Relaxed structures: ZrNBr on GeH

In the stack, the two sheets are strained by up to about 3% to share a cell.

The stack (Br8Ge6H6N8Zr8), relaxed in r2SCAN+rVV10:
36
Lattice="7.1095 0 0 -3.5547 6.157 0 0 0 27.1184" pbc="T T F"
H 0 0 7.019
H 3.554 2.052 7.019
H 0 4.105 7.017
Ge 0 0 8.559
Ge 3.554 2.052 8.558
Ge 0 4.105 8.556
Ge -1.183 2.053 9.254
Ge 2.369 4.106 9.259
Ge -1.186 6.155 9.257
H -1.183 2.059 10.791
H 2.366 4.104 10.798
H -1.184 6.151 10.796
Br 2.086 1.203 13.498
Br 5.64 1.188 13.505
Br 0.308 4.274 13.487
Br 3.871 4.275 13.493
Zr 0.31 2.222 15.502
Zr 3.864 2.222 15.502
Zr -1.468 5.3 15.501
Zr 2.087 5.301 15.501
N 0.31 0.169 15.968
N 3.864 0.169 15.968
N -1.467 3.248 15.968
N 2.087 3.249 15.968
N 0.311 2.222 17.711
N 3.865 2.222 17.711
N -1.467 5.3 17.712
N 2.088 5.301 17.711
Zr 0.311 0.171 18.179
Zr 3.865 0.17 18.179
Zr -1.466 3.249 18.179
Zr 2.088 3.249 18.179
Br 2.088 1.196 20.185
Br 5.642 1.196 20.185
Br 0.31 4.275 20.185
Br 3.865 4.275 20.185
